Relaxed structures: Cmcm ZrSi2(010) on I4/mcm Nb5Si3(100)

4 cells of ZrSi2(010) on 1 of Nb5Si3(100), with [101] along [001]; the film is strained by −2.7% and −3.5% in the plane and +2.8% along its normal. The learned potential PET-MAD placed the film on the substrate, for up to three pairs of terminations. DFT then relaxed up to 6 Å on each side of the interface, with the rest of the substrate held and the rest of the film rigid, and the same atoms of each slab alone.

The interface (30 Nb, 50 Si and 16 Zr atoms), relaxed in r2SCAN+rVV10:
96
Lattice="5.0515 0 0 0 10.0308 0 0 0 43.2" pbc="T T F"
Si 5.049 1.534 7.222
Si 2.522 8.493 7.219
Nb 0 4.095 7.827
Nb 2.521 5.937 7.823
Nb 2.526 0.841 8.25
Nb 0.003 9.186 8.254
Si 2.526 3.43 8.79
Si 5.046 6.596 8.786
Nb 0.004 2.236 9.76
Nb 2.523 7.793 9.76
Si 1.264 0 10.437
Si 3.789 -0.001 10.436
Nb 1.262 5.017 10.498
Nb 3.787 5.015 10.5
Nb 5.05 7.817 11.247
Nb 2.529 2.214 11.251
Si 0.003 3.367 12.138
Si 2.524 6.663 12.138
Nb 0 0.765 12.663
Nb 2.526 9.265 12.663
Nb 2.526 4.25 13.285
Nb 0 5.781 13.285
Si 2.526 1.65 13.832
Si 0 8.381 13.832
Nb 0 2.819 14.716
Nb 2.526 7.212 14.716
Nb 1.263 0 15.482
Nb 3.789 0 15.482
Si 1.263 5.015 15.482
Si 3.789 5.015 15.482
Nb 2.526 2.804 16.236
Nb 0 7.227 16.234
Si 5.051 1.637 17.149
Si 2.526 8.395 17.146
Nb 0 4.239 17.674
Nb 2.525 5.792 17.673
Nb 2.525 0.758 18.35
Nb 5.051 9.273 18.352
Si 2.526 3.352 18.8
Si 5.05 6.678 18.793
Nb 5.05 2.149 19.748
Nb 2.525 7.885 19.741
Nb 1.262 5.018 20.418
Nb 3.787 5.018 20.42
Si 1.262 0.001 20.635
Si 3.787 0.001 20.637
Nb 2.525 2.244 21.176
Nb 5.049 7.784 21.165
Si 0 3.554 22.111
Si 2.522 6.493 22.108
Zr 0 1.224 23.41
Zr 2.521 8.843 23.387
Zr 2.523 4.014 23.471
Zr 5.051 6.044 23.47
Si 2.526 1.396 23.6
Si 5.046 8.667 23.576
Si 1.258 2.546 25.608
Si 3.79 2.545 25.61
Si 1.263 7.522 25.601
Si 3.783 7.523 25.603
Si 1.261 0.017 25.664
Si 3.786 0.017 25.659
Si 1.261 5.033 25.66
Si 3.786 5.033 25.664
Zr 2.523 1.272 27.827
Zr 5.049 3.779 27.827
Zr 2.523 6.287 27.827
Zr 5.049 8.795 27.827
Si 5.049 1.272 28.695
Si 2.524 3.78 28.695
Si 5.049 6.287 28.695
Si 2.524 8.795 28.695
Si 3.789 0.018 30.232
Si 1.264 2.525 30.232
Si 3.789 5.033 30.232
Si 1.264 7.541 30.232
Zr 1.264 0.018 31.103
Zr 3.79 2.526 31.103
Zr 1.264 5.033 31.103
Zr 3.79 7.541 31.103
Si 2.526 1.27 33.264
Si 5.05 1.267 33.267
Si 0.001 3.778 33.264
Si 2.524 3.775 33.267
Si 2.526 6.285 33.264
Si 5.05 6.282 33.267
Si 0.001 8.793 33.264
Si 2.524 8.79 33.267
Zr 3.782 0.011 35.402
Zr 1.257 2.519 35.402
Zr 3.782 5.026 35.402
Zr 1.257 7.534 35.402
Si 1.256 0.011 36.099
Si 3.781 2.519 36.099
Si 1.256 5.027 36.099
Si 3.781 7.535 36.099

The strained slab of Cmcm ZrSi2(010) alone (32 Si and 16 Zr atoms), relaxed in r2SCAN+rVV10:
48
Lattice="5.0515 0 0 0 10.0308 0 0 0 26.88" pbc="T T F"
Si 2.52 1.273 6.668
Si 5.046 3.781 6.666
Si 2.52 6.288 6.669
Si 5.046 8.796 6.665
Zr 5.046 1.273 7.461
Zr 2.52 3.781 7.461
Zr 5.046 6.289 7.461
Zr 2.52 8.796 7.461
Si 1.258 0.019 9.619
Si 3.783 0.019 9.621
Si 1.258 2.526 9.621
Si 3.784 2.527 9.619
Si 1.258 5.035 9.619
Si 3.783 5.034 9.621
Si 1.258 7.542 9.621
Si 3.783 7.542 9.619
Zr 2.521 1.273 11.803
Zr 5.047 3.781 11.803
Zr 2.521 6.288 11.803
Zr 5.047 8.796 11.803
Si 5.047 1.273 12.671
Si 2.521 3.781 12.671
Si 5.047 6.289 12.671
Si 2.521 8.796 12.671
Si 3.787 0.019 14.208
Si 1.261 2.527 14.208
Si 3.787 5.034 14.208
Si 1.261 7.542 14.208
Zr 1.262 0.019 15.079
Zr 3.787 2.527 15.079
Zr 1.262 5.035 15.079
Zr 3.787 7.542 15.079
Si 2.524 1.271 17.24
Si 5.047 1.268 17.243
Si 2.522 3.776 17.243
Si 5.05 3.779 17.24
Si 2.524 6.287 17.24
Si 5.047 6.284 17.243
Si 2.522 8.791 17.243
Si 5.05 8.794 17.24
Zr 3.78 0.012 19.378
Zr 1.254 2.52 19.378
Zr 3.78 5.028 19.378
Zr 1.254 7.535 19.378
Si 1.253 0.013 20.075
Si 3.779 2.52 20.075
Si 1.253 5.028 20.075
Si 3.779 7.536 20.075

The interface (30 Nb, 50 Si and 16 Zr atoms), relaxed in r2SCAN+rVV10:
96
Lattice="5.0515 0 0 0 10.0308 0 0 0 43.2" pbc="T T F"
Nb 0.005 2.696 7.222
Nb 2.531 7.335 7.222
Si 1.268 5.016 7.647
Si 3.795 5.016 7.649
Nb 3.789 0.007 7.871
Nb 1.26 10.026 7.872
Nb 2.533 2.828 8.559
Nb 0.007 7.205 8.561
Si 0 1.646 9.503
Si 2.53 8.387 9.502
Nb 0.005 4.263 9.947
Nb 2.53 5.771 9.945
Nb 2.525 0.768 10.638
Nb 5.05 9.267 10.638
Si 2.525 3.377 11.147
Si 5.05 6.655 11.149
Nb 0 2.197 12.046
Nb 2.526 7.834 12.046
Si 1.263 0 12.811
Si 3.789 0 12.811
Nb 1.263 5.015 12.811
Nb 3.789 5.015 12.811
Nb 2.526 2.197 13.577
Nb 0 7.834 13.577
Si 0 3.365 14.461
Si 2.526 6.666 14.461
Nb 0 0.765 15.008
Nb 2.526 9.265 15.008
Nb 2.526 4.25 15.63
Nb 0 5.781 15.63
Si 2.529 1.66 16.133
Si 5.049 8.371 16.133
Nb 5.045 2.841 17.051
Nb 2.534 7.189 17.051
Nb 1.264 -0.001 17.753
Nb 3.789 -0.001 17.761
Si 1.264 5.015 17.91
Si 3.789 5.015 17.906
Nb 2.507 2.799 18.518
Nb 0.021 7.231 18.517
Si 0.025 1.51 19.488
Si 2.502 8.518 19.487
Nb 5.038 3.975 20.206
Nb 2.544 6.053 20.206
Nb 2.556 0.963 20.555
Nb 5.022 9.064 20.555
Si 2.519 3.584 21.046
Si 0.011 6.444 21.046
Si 4.059 2.353 22.259
Si 3.524 7.671 22.262
Si 1.265 5.013 22.435
Si 1.265 10.028 22.504
Zr 3.791 5.012 23.331
Zr 1.387 2.515 23.418
Zr 1.144 7.51 23.418
Zr 3.791 10.028 23.49
Si 0.027 1.259 25.597
Si 2.554 1.25 25.601
Si 0.018 3.755 25.555
Si 2.552 3.768 25.581
Si 2.514 6.269 25.555
Si 5.031 6.256 25.581
Si 2.504 8.766 25.597
Si 5.029 8.774 25.601
Zr 3.791 2.505 27.773
Zr 1.265 5.012 27.773
Zr 3.791 7.52 27.773
Zr 1.265 10.028 27.773
Si 1.266 2.505 28.641
Si 3.792 5.013 28.641
Si 1.266 7.521 28.641
Si 3.792 10.028 28.641
Si 0.006 1.251 30.178
Si 2.531 3.759 30.178
Si 0.006 6.266 30.178
Si 2.531 8.774 30.178
Zr 2.532 1.251 31.049
Zr 0.006 3.759 31.049
Zr 2.532 6.266 31.049
Zr 0.006 8.774 31.049
Si 1.266 2.5 33.213
Si 3.794 2.503 33.209
Si 1.268 5.011 33.209
Si 3.792 5.008 33.213
Si 1.266 7.516 33.213
Si 3.794 7.519 33.209
Si 1.268 10.026 33.209
Si 3.792 10.023 33.213
Zr 5.05 1.244 35.348
Zr 2.524 3.752 35.348
Zr 5.05 6.259 35.348
Zr 2.524 8.767 35.348
Si 2.523 1.244 36.045
Si 5.049 3.752 36.045
Si 2.523 6.26 36.045
Si 5.049 8.768 36.045

The interface (30 Nb, 50 Si and 16 Zr atoms), relaxed in r2SCAN+rVV10:
96
Lattice="5.0515 0 0 0 10.0308 0 0 0 43.2" pbc="T T F"
Si 5.049 1.534 7.367
Si 2.522 8.493 7.364
Nb 0 4.095 7.972
Nb 2.521 5.937 7.968
Nb 2.526 0.841 8.394
Nb 0.003 9.186 8.398
Si 2.526 3.43 8.934
Si 5.046 6.596 8.931
Nb 0.004 2.236 9.905
Nb 2.523 7.793 9.904
Si 1.264 0 10.582
Si 3.789 -0.001 10.581
Nb 1.262 5.017 10.642
Nb 3.787 5.015 10.645
Nb 2.529 2.214 11.395
Nb 5.05 7.817 11.392
Si 0.003 3.367 12.282
Si 2.524 6.663 12.283
Nb 0 0.765 12.808
Nb 2.526 9.265 12.808
Nb 2.526 4.25 13.43
Nb 0 5.781 13.43
Si 2.526 1.65 13.976
Si 0 8.381 13.976
Nb 0 2.819 14.861
Nb 2.526 7.212 14.861
Nb 1.263 0 15.626
Nb 3.789 0 15.626
Si 1.263 5.015 15.626
Si 3.789 5.015 15.626
Nb 2.525 2.796 16.385
Nb 0.002 7.232 16.397
Si 0 1.628 17.285
Si 2.526 8.403 17.287
Nb 0.001 4.222 17.812
Nb 2.525 5.821 17.82
Nb 2.528 0.766 18.487
Nb 0.001 9.255 18.487
Si 2.525 3.404 18.939
Si 0 6.633 18.974
Nb 0.002 2.196 19.849
Nb 2.526 7.832 19.857
Nb 1.266 5.004 20.63
Nb 3.788 5.001 20.632
Si 1.266 0.006 20.767
Si 3.786 0.007 20.769
Nb 2.523 2.281 21.271
Nb 5.051 7.762 21.328
Si 1.327 6.207 23.024
Si 3.719 6.212 23.018
Si 1.252 3.764 23.073
Si 3.794 3.763 23.076
Si 3.825 1.252 23.247
Si 1.331 8.861 23.191
Si 3.723 8.858 23.2
Si 1.221 1.258 23.255
Zr 5.05 7.51 25.22
Zr 2.519 5.035 25.306
Zr 2.524 10.022 25.339
Zr -0.001 2.545 25.359
Si 0.001 0.004 26.164
Si 2.522 2.523 26.156
Si 5.045 5.039 26.165
Si 2.53 7.522 26.159
Si 1.26 1.266 27.697
Si 3.786 3.774 27.697
Si 1.26 6.282 27.697
Si 3.786 8.789 27.697
Zr 3.787 1.266 28.568
Zr 1.261 3.774 28.568
Zr 3.787 6.282 28.568
Zr 1.261 8.789 28.568
Si 2.524 0.012 30.736
Si 5.049 0.011 30.739
Si 2.524 2.518 30.739
Si 5.049 2.52 30.736
Si 2.524 5.027 30.736
Si 5.049 5.026 30.739
Si 2.524 7.534 30.739
Si 5.049 7.535 30.736
Zr 1.259 1.266 32.877
Zr 3.785 3.773 32.877
Zr 1.259 6.281 32.877
Zr 3.785 8.789 32.877
Si 3.786 1.267 33.84
Si 1.26 3.774 33.84
Si 3.786 6.282 33.84
Si 1.26 8.79 33.84
Si 2.524 0.012 35.522
Si 5.049 2.52 35.522
Si 2.524 5.028 35.522
Si 5.049 7.535 35.522
Zr 5.049 0.014 35.916
Zr 2.523 2.521 35.916
Zr 5.049 5.029 35.916
Zr 2.523 7.537 35.916

The strained slab of Cmcm ZrSi2(010) alone (32 Si and 16 Zr atoms), relaxed in r2SCAN+rVV10:
48
Lattice="5.0515 0 0 0 10.0308 0 0 0 25.92" pbc="T T F"
Si 1.262 1.275 6.545
Si 3.788 1.275 6.548
Si 1.262 3.783 6.548
Si 3.789 3.783 6.544
Si 1.262 6.291 6.544
Si 3.789 6.291 6.548
Si 1.263 8.798 6.548
Si 3.788 8.798 6.545
Zr 2.524 0.022 8.794
Zr 5.05 2.53 8.794
Zr 2.524 5.037 8.793
Zr 5.05 7.545 8.794
Si 5.05 0.022 9.584
Si 2.524 2.53 9.583
Si 5.05 5.037 9.583
Si 2.524 7.545 9.583
Si 1.26 1.276 11.139
Si 3.786 3.784 11.139
Si 1.26 6.292 11.139
Si 3.786 8.799 11.139
Zr 3.786 1.276 12.01
Zr 1.26 3.784 12.01
Zr 3.786 6.292 12.01
Zr 1.26 8.8 12.01
Si 2.523 0.022 14.178
Si 5.049 0.021 14.181
Si 2.523 2.529 14.181
Si 5.049 2.53 14.178
Si 2.523 5.038 14.178
Si 5.049 5.036 14.181
Si 2.523 7.544 14.181
Si 5.049 7.545 14.178
Zr 1.259 1.276 16.319
Zr 3.784 3.784 16.319
Zr 1.259 6.291 16.319
Zr 3.784 8.799 16.319
Si 3.785 1.277 17.283
Si 1.259 3.784 17.283
Si 3.785 6.292 17.283
Si 1.259 8.8 17.283
Si 2.523 0.022 18.964
Si 5.049 2.53 18.964
Si 2.523 5.038 18.964
Si 5.049 7.546 18.964
Zr 5.049 0.024 19.358
Zr 2.523 2.532 19.358
Zr 5.049 5.039 19.358
Zr 2.523 7.547 19.358
